Relaxed crystal structures

Li2VO3 (Fddd), relaxed in r2SCAN+U:
{"group": "Fddd", "origin": 2, "cell": {"a": 5.838, "b": 7.99, "c": 17.509}, "sites": [["V", "16g", 0.125, 0.125, 0.7057], ["Li", "16g", 0.125, 0.125, 0.0458], ["Li", "16g", 0.125, 0.125, 0.8781], ["O", "16e", 0.8551, 0.125, 0.125], ["O", "32h", 0.6284, 0.3561, 0.0367]]}

Na2VO3 (Fddd), relaxed in r2SCAN+U:
{"group": "Fddd", "origin": 2, "cell": {"a": 6.404, "b": 8.607, "c": 18.531}, "sites": [["V", "16g", 0.125, 0.125, 0.7053], ["Na", "16g", 0.125, 0.125, 0.0468], ["Na", "16g", 0.125, 0.125, 0.8775], ["O", "16e", 0.8235, 0.125, 0.125], ["O", "32h", 0.6341, 0.3407, 0.0331]]}

GeVO4 (Cc), relaxed in r2SCAN+U:
{"group": "Cc", "cell": {"a": 9.701, "b": 8.769, "c": 5.337, "beta": 89.35}, "sites": [["V", "4a", 0.125, 0.8707, 0.165], ["V", "4a", 0.3734, 0.1261, 0.3458], ["Ge", "4a", 0.6282, 0.8784, 0.1611], ["Ge", "4a", 0.879, 0.1228, 0.3416], ["O", "4a", 0.2151, 0.0109, 0.3759], ["O", "4a", 0.7128, 0.0086, 0.3894], ["O", "4a", 0.4659, 0.9876, 0.1228], ["O", "4a", 0.9613, 0.9911, 0.1107], ["O", "4a", 0.0505, 0.7394, 0.38], ["O", "4a", 0.5437, 0.7385, 0.378], ["O", "4a", 0.2933, 0.2651, 0.1198], ["O", "4a", 0.7978, 0.2554, 0.1191]]}

GeVO4 (Pmmm), relaxed in r2SCAN+U:
{"group": "Pmmm", "cell": {"a": 5.868, "b": 6.244, "c": 6.267}, "sites": [["Ge", "1a", 0, 0, 0], ["Ge", "1g", 0, 0.5, 0.5], ["Ge", "2j", 0.2473, 0, 0.5], ["V", "1b", 0.5, 0, 0], ["V", "1h", 0.5, 0.5, 0.5], ["V", "2k", 0.2482, 0.5, 0], ["O", "2q", 0, 0, 0.3041], ["O", "2r", 0, 0.5, 0.1991], ["O", "2s", 0.5, 0, 0.3051], ["O", "2t", 0.5, 0.5, 0.1982], ["O", "4y", 0.2446, 0.195, 0], ["O", "4z", 0.246, 0.302, 0.5]]}

VSiO4 (I41md), relaxed in r2SCAN+U:
{"group": "I4_1md", "cell": {"a": 6.055, "c": 5.729}, "sites": [["V", "4a", 0, 0, 0], ["Si", "4a", 0, 0, 0.4958], ["O", "8b", 0, 0.3025, 0.9689], ["O", "8b", 0, 0.3046, 0.512]]}
